Relaxed surfaces of ScNiIn (Pmma)

Miller indices refer to the conventional cell with roughly a = 13.0 Å, b = 3.3 Å, c = 7.5 Å. A slab's termination, or an adsorbate's site, needn't be the most stable one. Unless it was free, the lattice is the bulk crystal's, which may come from another functional.

A (311) slab (24 In, 24 Ni and 24 Sc atoms), relaxed in RPBE:
72
Lattice="8.3076 0 0 4.2133 16.0711 0 0 0 24.0696" pbc="T T F"
In 4.698 9.224 7.491
In 8.765 6.913 7.733
In 3.408 4.595 7.758
Ni 3.056 7.227 7.799
Ni 6.798 1.606 8.01
Ni 9.419 12.471 8.041
Sc 8.555 3.714 8.066
Sc 6.869 11.596 8.171
Sc 10.927 14.981 8.187
In 1.016 0.64 8.279
In 7.76 14.585 8.305
Sc 9.899 9.802 8.498
In 3.743 12.038 8.503
Sc 5.775 6.554 8.572
Ni 7.192 8.935 8.567
Sc 4.115 1.707 8.758
Ni 5.836 3.758 8.763
Ni 5.241 14.134 9.011
Ni 1.673 5.404 9.67
Ni 9.468 15.808 10.205
In 3.231 7.534 10.305
Ni 8.111 10.603 10.277
Sc 6.951 1.851 10.454
Sc 9.507 12.954 10.482
In 1.783 2.84 10.639
In 7.476 4.955 10.645
Sc 5.52 9.749 10.602
Sc 8.33 7.963 10.817
Sc 4.387 4.632 10.943
In 6.481 12.734 10.946
In 11.992 14.918 11.015
Sc 6.876 15.841 11.129
Ni 5.784 7.068 11.193
Ni 4.295 1.872 11.337
Ni 3.921 12.282 11.286
In 10.59 10.199 11.56
In 1.812 5.655 12.51
Ni 8.106 13.982 12.732
Ni 8.481 3.572 12.784
Sc 5.526 0.013 12.94
Ni 6.617 8.786 12.877
In 0.41 0.936 13.055
In 5.921 3.121 13.124
Sc 8.015 11.222 13.127
Sc 4.072 7.891 13.253
In 4.926 10.899 13.425
In 10.619 13.015 13.431
Sc 6.882 6.105 13.468
Sc 2.895 2.9 13.587
Sc 5.451 14.003 13.616
Ni 4.291 5.251 13.792
In 9.17 8.32 13.764
Ni 2.934 0.047 13.865
Ni 10.729 10.451 14.4
Ni 7.161 1.72 15.058
Ni 6.566 12.096 15.306
Sc 8.286 14.148 15.312
Ni 5.209 6.919 15.503
Sc 6.627 9.301 15.498
In 8.658 3.816 15.567
Sc 2.503 6.052 15.571
In 4.642 1.269 15.765
In 11.386 15.214 15.791
Sc 1.474 0.873 15.883
Sc 5.533 4.258 15.899
Ni 2.983 3.383 16.029
Sc 3.846 12.141 16.003
Ni 5.604 14.248 16.059
Ni 9.346 8.627 16.271
In 3.637 8.942 16.337
In 8.994 11.26 16.311
In 7.704 6.63 16.578

A (311) slab with H added as an adsorbate (1 H, 24 In, 24 Ni and 24 Sc atoms), relaxed in RPBE with the first 36 atoms held:
73
Lattice="8.3076 0 0 -4.0942 16.0711 0 0 0 24.0696" pbc="T T F"
In 4.698 9.224 6.241
In 3.408 4.595 6.508
In 0.457 6.913 6.483
Ni 3.056 7.227 6.549
Ni 6.798 1.606 6.76
Sc 0.248 3.714 6.816
Ni 1.111 12.471 6.791
Sc -1.439 11.596 6.921
Sc 2.62 14.981 6.937
In 1.016 0.64 7.029
In -0.548 14.585 7.055
Sc 1.592 9.802 7.248
Sc 5.775 6.554 7.322
Ni -1.115 8.935 7.317
In 3.743 12.038 7.253
Sc 4.115 1.707 7.508
Ni 5.836 3.758 7.513
Ni -3.066 14.134 7.761
Ni 1.673 5.404 8.42
Ni -0.197 10.603 9.027
Ni 1.161 15.808 8.955
In 3.231 7.534 9.055
Sc 6.951 1.851 9.204
Sc 1.2 12.954 9.232
In 1.783 2.84 9.389
In -0.832 4.955 9.395
Sc 5.52 9.749 9.352
Sc 0.022 7.963 9.567
Sc 4.387 4.632 9.693
In -1.827 12.734 9.696
In 3.684 14.918 9.765
Ni 5.784 7.068 9.943
Sc -1.431 15.841 9.879
Ni 3.921 12.282 10.036
Ni 4.295 1.872 10.087
In 2.283 10.199 10.31
In 1.81 5.653 11.295
Ni 0.163 3.564 11.508
Ni -0.198 13.979 11.476
Ni -1.685 8.79 11.639
Sc 5.523 0.017 11.686
In 0.405 0.937 11.807
In 5.911 3.13 11.886
Sc -0.284 11.23 11.877
Sc 4.077 7.901 11.995
Sc -1.409 6.103 12.202
In 4.932 10.904 12.18
In 2.313 13.029 12.181
Sc 2.882 2.898 12.36
Sc -2.857 14.006 12.361
Ni 4.303 5.284 12.501
In 0.876 8.322 12.514
Ni 2.936 0.044 12.581
Ni 2.414 10.472 13.153
Ni 7.156 1.749 13.807
Ni -1.734 12.124 14.044
Sc -0.016 14.181 14.059
Ni 5.285 6.979 14.19
In 0.369 3.835 14.28
Sc -1.639 9.343 14.256
Sc 2.612 6.024 14.423
In 4.635 1.294 14.489
In 3.1 15.254 14.54
Sc 1.525 0.934 14.614
Sc 5.485 4.318 14.678
Sc 3.848 12.171 14.751
Ni -2.699 14.263 14.804
Ni 2.989 3.416 14.888
Ni 1.08 8.697 15.005
In 3.677 8.968 15.058
In 0.695 11.315 15.073
In -0.536 6.667 15.281
H 3.671 4.689 15.729

A (311) slab with H added as an adsorbate (1 H, 24 In, 24 Ni and 24 Sc atoms), relaxed in RPBE with the first 36 atoms held:
73
Lattice="8.3076 0 0 -4.0942 16.0711 0 0 0 24.0696" pbc="T T F"
In 4.698 9.224 6.241
In 3.408 4.595 6.508
In 0.457 6.913 6.483
Ni 3.056 7.227 6.549
Ni 6.798 1.606 6.76
Sc 0.248 3.714 6.816
Ni 1.111 12.471 6.791
Sc -1.439 11.596 6.921
Sc 2.62 14.981 6.937
In 1.016 0.64 7.029
In -0.548 14.585 7.055
Sc 1.592 9.802 7.248
Sc 5.775 6.554 7.322
Ni -1.115 8.935 7.317
In 3.743 12.038 7.253
Sc 4.115 1.707 7.508
Ni 5.836 3.758 7.513
Ni -3.066 14.134 7.761
Ni 1.673 5.404 8.42
Ni -0.197 10.603 9.027
Ni 1.161 15.808 8.955
In 3.231 7.534 9.055
Sc 6.951 1.851 9.204
Sc 1.2 12.954 9.232
In 1.783 2.84 9.389
In -0.832 4.955 9.395
Sc 5.52 9.749 9.352
Sc 0.022 7.963 9.567
Sc 4.387 4.632 9.693
In -1.827 12.734 9.696
In 3.684 14.918 9.765
Ni 5.784 7.068 9.943
Sc -1.431 15.841 9.879
Ni 3.921 12.282 10.036
Ni 4.295 1.872 10.087
In 2.283 10.199 10.31
In 1.81 5.664 11.272
Ni 0.178 3.58 11.527
Ni -0.2 13.987 11.47
Ni -1.654 8.821 11.568
Sc 5.529 0.022 11.691
In 0.417 0.941 11.795
In 5.929 3.131 11.874
Sc -0.28 11.237 11.895
Sc 4.105 7.896 12.025
Sc -1.43 6.138 12.229
In 4.932 10.906 12.169
In 2.314 13.045 12.168
Sc 2.896 2.899 12.345
Sc -2.858 14.007 12.364
Ni 4.303 5.271 12.478
In 0.885 8.326 12.529
Ni 2.938 0.042 12.607
Ni 2.413 10.504 13.115
Ni 7.155 1.694 13.793
Ni -1.751 12.089 14.054
Sc -0.016 14.128 14.052
Sc -1.733 9.238 14.208
In 0.313 3.809 14.311
Sc 2.566 6 14.377
Ni 5.124 6.863 14.404
In 4.648 1.24 14.513
In 3.072 15.205 14.549
Sc 1.473 0.863 14.627
Sc 5.462 4.263 14.649
Sc 3.829 12.155 14.738
Ni 2.915 3.265 14.799
Ni -2.708 14.236 14.808
Ni 0.982 8.599 15.047
In 3.564 8.971 15.049
In 0.651 11.213 15.065
In -0.609 6.596 15.327
H 4.359 5.839 15.514

A (311) slab with H added as an adsorbate (1 H, 24 In, 24 Ni and 24 Sc atoms), relaxed in RPBE with the first 36 atoms held:
73
Lattice="8.3076 0 0 -4.0942 16.0711 0 0 0 24.0696" pbc="T T F"
In 4.698 9.224 6.241
In 3.408 4.595 6.508
In 0.457 6.913 6.483
Ni 3.056 7.227 6.549
Ni 6.798 1.606 6.76
Sc 0.248 3.714 6.816
Ni 1.111 12.471 6.791
Sc -1.439 11.596 6.921
Sc 2.62 14.981 6.937
In 1.016 0.64 7.029
In -0.548 14.585 7.055
Sc 1.592 9.802 7.248
Sc 5.775 6.554 7.322
Ni -1.115 8.935 7.317
In 3.743 12.038 7.253
Sc 4.115 1.707 7.508
Ni 5.836 3.758 7.513
Ni -3.066 14.134 7.761
Ni 1.673 5.404 8.42
Ni -0.197 10.603 9.027
Ni 1.161 15.808 8.955
In 3.231 7.534 9.055
Sc 6.951 1.851 9.204
Sc 1.2 12.954 9.232
In 1.783 2.84 9.389
In -0.832 4.955 9.395
Sc 5.52 9.749 9.352
Sc 0.022 7.963 9.567
Sc 4.387 4.632 9.693
In -1.827 12.734 9.696
In 3.684 14.918 9.765
Ni 5.784 7.068 9.943
Sc -1.431 15.841 9.879
Ni 3.921 12.282 10.036
Ni 4.295 1.872 10.087
In 2.283 10.199 10.31
In 1.822 5.645 11.276
Ni 0.162 3.551 11.498
Ni -0.198 13.987 11.472
Ni -1.686 8.786 11.625
Sc 5.522 0.022 11.7
In 0.387 0.931 11.835
In 5.92 3.117 11.868
Sc -0.289 11.227 11.879
Sc 4.081 7.881 12.009
Sc -1.425 6.103 12.218
In 4.929 10.893 12.18
In 2.317 13.024 12.179
Sc 2.914 2.876 12.32
Sc -2.849 13.991 12.354
In 0.871 8.314 12.503
Ni 2.918 0.048 12.615
Ni 4.3 5.237 12.572
Ni 2.419 10.455 13.157
Ni 7.18 1.821 13.88
Ni -1.735 12.105 14.058
Sc -0.014 14.153 14.054
In 0.47 3.941 14.157
Sc -1.649 9.303 14.248
Ni 5.249 6.922 14.262
Sc 2.585 6.105 14.384
In 4.623 1.245 14.49
In 3.09 15.232 14.505
Sc 1.517 0.898 14.644
Sc 5.609 4.223 14.645
Ni 3.039 3.4 14.751
Sc 3.863 12.155 14.752
Ni -2.693 14.277 14.791
Ni 1.098 8.659 14.993
In 3.694 8.983 15.089
In 0.697 11.28 15.065
H 7.151 2.64 15.217
In -0.558 6.654 15.326
